Relaxed structures from a DFT study of imidazole adsorbed on bare Ru(0001)

They can include metastable forms and reference structures, such as a clean host or a free molecule. Learned potentials proposed many of the starting structures, and made any amorphous part.

A slab (C3H4N2Ru64), relaxed in r2SCAN+rVV10 with the first 32 atoms held:
73
Lattice="10.788 0 0 -5.394 9.3427 0 0 0 27" pbc="T T F"
Ru 0 1.557 5
Ru 2.697 1.557 5
Ru 5.394 1.557 5
Ru 8.091 1.557 5
Ru -1.349 3.893 5
Ru 1.349 3.893 5
Ru 4.045 3.893 5
Ru 6.743 3.893 5
Ru -2.697 6.229 5
Ru 0 6.229 5
Ru 2.697 6.229 5
Ru 5.394 6.229 5
Ru -4.045 8.564 5
Ru -1.349 8.564 5
Ru 1.349 8.564 5
Ru 4.045 8.564 5
Ru 1.349 0.779 7.126
Ru 4.045 0.779 7.126
Ru 6.743 0.779 7.126
Ru 9.44 0.779 7.126
Ru 0 3.114 7.126
Ru 2.697 3.114 7.126
Ru 5.394 3.114 7.126
Ru 8.091 3.114 7.126
Ru -1.349 5.45 7.126
Ru 1.349 5.45 7.126
Ru 4.045 5.45 7.126
Ru 6.743 5.45 7.126
Ru -2.697 7.786 7.126
Ru 0 7.786 7.126
Ru 2.697 7.786 7.126
Ru 5.394 7.786 7.126
Ru -0.001 1.558 9.243
Ru 2.713 1.552 9.245
Ru 8.102 1.551 9.229
Ru -1.336 3.882 9.235
Ru 1.361 3.891 9.241
Ru 0.01 6.218 9.239
Ru -4.035 8.554 9.242
Ru -1.34 8.559 9.24
Ru 1.365 8.562 9.24
Ru 4.05 8.565 9.237
Ru 5.402 1.548 9.254
Ru 4.056 3.887 9.256
Ru 6.752 3.887 9.259
Ru -2.682 6.224 9.258
Ru 2.705 6.226 9.253
Ru 5.404 6.219 9.256
Ru 1.369 0.739 11.304
Ru 4.082 0.766 11.291
Ru 6.729 0.764 11.288
Ru 2.737 3.142 11.291
Ru 5.392 3.105 11.295
Ru 8.069 3.11 11.279
Ru 4.049 5.446 11.3
Ru 6.753 5.447 11.294
Ru -1.349 5.465 11.291
Ru 1.366 5.487 11.288
Ru 5.385 7.743 11.278
Ru -2.673 7.769 11.289
Ru 0.001 7.784 11.296
Ru 2.688 7.773 11.292
Ru 9.451 0.757 11.436
Ru 0.017 3.142 11.384
C 0.868 2.402 13.336
C 10.259 0.563 13.433
N 0.877 0.959 13.382
C 9.517 1.788 13.456
N -0.396 2.902 13.468
H 1.723 2.92 13.756
H 8.536 1.918 13.894
H 1.512 0.521 14.041
H 4.639 9.011 13.998

A slab (C3H4N2Ru64), relaxed in r2SCAN+rVV10 with the first 32 atoms held:
73
Lattice="10.788 0 0 -5.394 9.3427 0 0 0 27" pbc="T T F"
Ru 0 1.557 5
Ru 2.697 1.557 5
Ru 5.394 1.557 5
Ru 8.091 1.557 5
Ru -1.349 3.893 5
Ru 1.349 3.893 5
Ru 4.045 3.893 5
Ru 6.743 3.893 5
Ru -2.697 6.229 5
Ru 0 6.229 5
Ru 2.697 6.229 5
Ru 5.394 6.229 5
Ru -4.045 8.564 5
Ru -1.349 8.564 5
Ru 1.349 8.564 5
Ru 4.045 8.564 5
Ru 1.349 0.779 7.126
Ru 4.045 0.779 7.126
Ru 6.743 0.779 7.126
Ru 9.44 0.779 7.126
Ru 0 3.114 7.126
Ru 2.697 3.114 7.126
Ru 5.394 3.114 7.126
Ru 8.091 3.114 7.126
Ru -1.349 5.45 7.126
Ru 1.349 5.45 7.126
Ru 4.045 5.45 7.126
Ru 6.743 5.45 7.126
Ru -2.697 7.786 7.126
Ru 0 7.786 7.126
Ru 2.697 7.786 7.126
Ru 5.394 7.786 7.126
Ru 0.012 1.544 9.229
Ru 2.708 1.552 9.239
Ru -1.354 3.897 9.241
Ru 1.361 3.889 9.236
Ru 4.053 3.896 9.249
Ru 0.015 6.218 9.248
Ru 2.705 6.218 9.243
Ru -4.04 8.56 9.245
Ru 1.358 8.561 9.243
Ru 4.061 8.563 9.243
Ru 8.106 1.548 9.252
Ru 5.4 1.55 9.252
Ru 6.751 3.879 9.256
Ru -2.682 6.225 9.252
Ru 5.4 6.225 9.25
Ru -1.34 8.565 9.251
Ru 4.072 0.751 11.287
Ru 6.755 0.774 11.294
Ru 9.416 0.758 11.29
Ru -0.023 3.115 11.3
Ru 5.426 3.12 11.291
Ru 8.085 3.106 11.289
Ru 6.75 5.445 11.294
Ru -1.349 5.465 11.289
Ru 1.348 5.49 11.293
Ru 4.076 5.478 11.288
Ru -2.687 7.758 11.286
Ru 0.012 7.771 11.291
Ru 2.701 7.783 11.291
Ru 5.395 7.76 11.29
Ru 1.359 0.74 11.429
Ru 2.751 3.13 11.391
C 1.761 3.425 13.346
C 2.167 1.226 13.43
C 0.739 1.353 13.411
N 2.772 2.516 13.444
N 0.462 2.784 13.375
H 1.837 4.409 13.796
H 2.71 0.417 13.902
H 0.035 0.74 13.957
H -0.21 3.144 14.045

A slab (C3H4N2Ru64), relaxed in r2SCAN+rVV10 with the first 32 atoms held:
73
Lattice="10.788 0 0 -5.394 9.3427 0 0 0 27" pbc="T T F"
Ru 0 1.557 5
Ru 2.697 1.557 5
Ru 5.394 1.557 5
Ru 8.091 1.557 5
Ru -1.349 3.893 5
Ru 1.349 3.893 5
Ru 4.045 3.893 5
Ru 6.743 3.893 5
Ru -2.697 6.229 5
Ru 0 6.229 5
Ru 2.697 6.229 5
Ru 5.394 6.229 5
Ru -4.045 8.564 5
Ru -1.349 8.564 5
Ru 1.349 8.564 5
Ru 4.045 8.564 5
Ru 1.349 0.779 7.126
Ru 4.045 0.779 7.126
Ru 6.743 0.779 7.126
Ru 9.44 0.779 7.126
Ru 0 3.114 7.126
Ru 2.697 3.114 7.126
Ru 5.394 3.114 7.126
Ru 8.091 3.114 7.126
Ru -1.349 5.45 7.126
Ru 1.349 5.45 7.126
Ru 4.045 5.45 7.126
Ru 6.743 5.45 7.126
Ru -2.697 7.786 7.126
Ru 0 7.786 7.126
Ru 2.697 7.786 7.126
Ru 5.394 7.786 7.126
Ru 0.011 1.551 9.248
Ru 2.704 1.552 9.248
Ru -1.338 3.888 9.249
Ru 1.358 3.888 9.24
Ru 4.054 3.887 9.249
Ru 6.752 3.888 9.242
Ru -2.688 6.225 9.249
Ru 0.01 6.224 9.246
Ru 2.704 6.225 9.245
Ru 5.404 6.224 9.249
Ru -4.037 8.561 9.244
Ru -1.339 8.561 9.24
Ru 1.358 8.558 9.248
Ru 4.055 8.56 9.239
Ru 8.1 1.55 9.252
Ru 5.402 1.551 9.251
Ru 4.076 0.78 11.291
Ru 6.747 0.77 11.3
Ru 9.42 0.779 11.291
Ru -0.013 3.133 11.287
Ru 2.723 3.136 11.289
Ru 5.396 3.111 11.296
Ru 8.1 3.111 11.296
Ru 1.353 5.442 11.299
Ru -1.341 5.45 11.3
Ru 4.048 5.45 11.299
Ru 6.748 5.452 11.297
Ru -2.678 7.756 11.285
Ru -0.002 7.785 11.299
Ru 2.709 7.786 11.299
Ru 5.383 7.754 11.286
Ru 1.354 0.78 11.363
N 1.366 0.762 13.499
H -4.017 8.005 13.921
H 1.364 2.86 13.956
C 1.371 1.853 14.342
C -4.016 9.027 14.27
N 1.39 0.049 15.567
C 1.387 1.42 15.635
H -3.993 8.754 16.345
H 1.394 1.953 16.568

A slab (C3H4N2Ru64), relaxed in rev-vdW-DF2 with the first 32 atoms held:
73
Lattice="10.8452 0 0 -5.4226 9.3922 0 0 0 27.1431" pbc="T T F"
Ru 0 1.565 5.026
Ru 2.711 1.565 5.026
Ru 5.423 1.565 5.026
Ru 8.134 1.565 5.026
Ru -1.356 3.914 5.026
Ru 1.356 3.914 5.026
Ru 4.066 3.914 5.026
Ru 6.779 3.914 5.026
Ru -2.711 6.262 5.026
Ru 0 6.262 5.026
Ru 2.711 6.262 5.026
Ru 5.423 6.262 5.026
Ru -4.066 8.609 5.026
Ru -1.356 8.609 5.026
Ru 1.356 8.609 5.026
Ru 4.066 8.609 5.026
Ru 1.356 0.783 7.164
Ru 4.066 0.783 7.164
Ru 6.779 0.783 7.164
Ru 9.49 0.783 7.164
Ru 0 3.131 7.164
Ru 2.711 3.131 7.164
Ru 5.423 3.131 7.164
Ru 8.134 3.131 7.164
Ru -1.356 5.479 7.164
Ru 1.356 5.479 7.164
Ru 4.066 5.479 7.164
Ru 6.779 5.479 7.164
Ru -2.711 7.827 7.164
Ru 0 7.827 7.164
Ru 2.711 7.827 7.164
Ru 5.423 7.827 7.164
Ru -0.002 1.568 9.291
Ru 2.725 1.561 9.293
Ru 5.43 1.557 9.301
Ru 8.143 1.561 9.278
Ru -1.344 3.904 9.284
Ru 1.367 3.912 9.29
Ru 4.075 3.908 9.303
Ru 6.786 3.909 9.305
Ru -2.698 6.258 9.304
Ru 0.009 6.252 9.287
Ru 2.717 6.261 9.3
Ru 5.431 6.255 9.302
Ru -4.059 8.6 9.29
Ru -1.349 8.605 9.288
Ru 1.37 8.608 9.287
Ru 4.071 8.611 9.287
Ru 6.765 0.769 11.349
Ru 8.108 3.129 11.34
Ru 1.37 5.515 11.349
Ru 5.413 7.784 11.34
Ru 1.376 0.743 11.364
Ru 4.1 0.77 11.352
Ru 5.419 3.123 11.355
Ru 0.014 3.159 11.447
Ru 2.75 3.158 11.35
Ru -1.356 5.495 11.352
Ru 4.069 5.476 11.359
Ru 6.787 5.477 11.354
Ru -2.689 7.812 11.35
Ru 0 7.825 11.357
Ru 2.7 7.815 11.353
Ru 9.499 0.762 11.491
N 0.878 0.965 13.445
C 0.862 2.414 13.408
C 10.314 0.561 13.497
C 9.561 1.785 13.524
N -0.412 2.907 13.534
H 1.717 2.938 13.842
H 8.574 1.908 13.969
H 1.521 0.52 14.106
H 4.668 9.05 14.064

A slab (C3H4N2Ru64), relaxed in vdW-DF2 with the first 32 atoms held:
73
Lattice="11.1785 0 0 -5.5893 9.6809 0 0 0 27.9774" pbc="T T F"
Ru 0 1.613 5.181
Ru 2.795 1.613 5.181
Ru 5.589 1.613 5.181
Ru 8.384 1.613 5.181
Ru -1.398 4.034 5.181
Ru 1.398 4.034 5.181
Ru 4.191 4.034 5.181
Ru 6.987 4.034 5.181
Ru -2.795 6.455 5.181
Ru 0 6.455 5.181
Ru 2.795 6.455 5.181
Ru 5.589 6.455 5.181
Ru -4.191 8.874 5.181
Ru -1.398 8.874 5.181
Ru 1.398 8.874 5.181
Ru 4.191 8.874 5.181
Ru 1.398 0.807 7.384
Ru 4.191 0.807 7.384
Ru 6.987 0.807 7.384
Ru 9.782 0.807 7.384
Ru 0 3.227 7.384
Ru 2.795 3.227 7.384
Ru 5.589 3.227 7.384
Ru 8.384 3.227 7.384
Ru -1.398 5.647 7.384
Ru 1.398 5.647 7.384
Ru 4.191 5.647 7.384
Ru 6.987 5.647 7.384
Ru -2.795 8.068 7.384
Ru 0 8.068 7.384
Ru 2.795 8.068 7.384
Ru 5.589 8.068 7.384
Ru 0.004 1.616 9.586
Ru 2.8 1.611 9.572
Ru 5.596 1.608 9.579
Ru 8.393 1.61 9.573
Ru -1.386 4.027 9.584
Ru 1.398 4.03 9.587
Ru 4.198 4.029 9.579
Ru 6.994 4.029 9.582
Ru 0.008 6.448 9.572
Ru 2.8 6.45 9.584
Ru 5.596 6.45 9.573
Ru -2.787 6.45 9.581
Ru -4.185 8.871 9.579
Ru -1.389 8.871 9.579
Ru 1.402 8.872 9.579
Ru 4.198 8.872 9.584
Ru 1.412 0.772 11.69
Ru 4.188 0.809 11.706
Ru 6.995 0.81 11.706
Ru 9.771 0.776 11.701
Ru 2.832 3.232 11.691
Ru 5.592 3.22 11.706
Ru 8.355 3.225 11.693
Ru 4.193 5.642 11.703
Ru 6.993 5.644 11.702
Ru -1.41 5.675 11.692
Ru 1.419 5.672 11.7
Ru -2.788 8.069 11.706
Ru 0.001 8.059 11.706
Ru 2.794 8.068 11.706
Ru 5.595 8.07 11.703
Ru 0.005 3.225 11.798
N 0.022 3.218 14.038
H 1.783 2.062 14.474
H -1.737 4.378 14.515
C 0.929 2.623 14.815
C -0.895 3.826 14.896
N 0.628 2.827 16.129
C -0.531 3.591 16.195
H 1.163 2.478 16.909
H -0.974 3.886 17.128
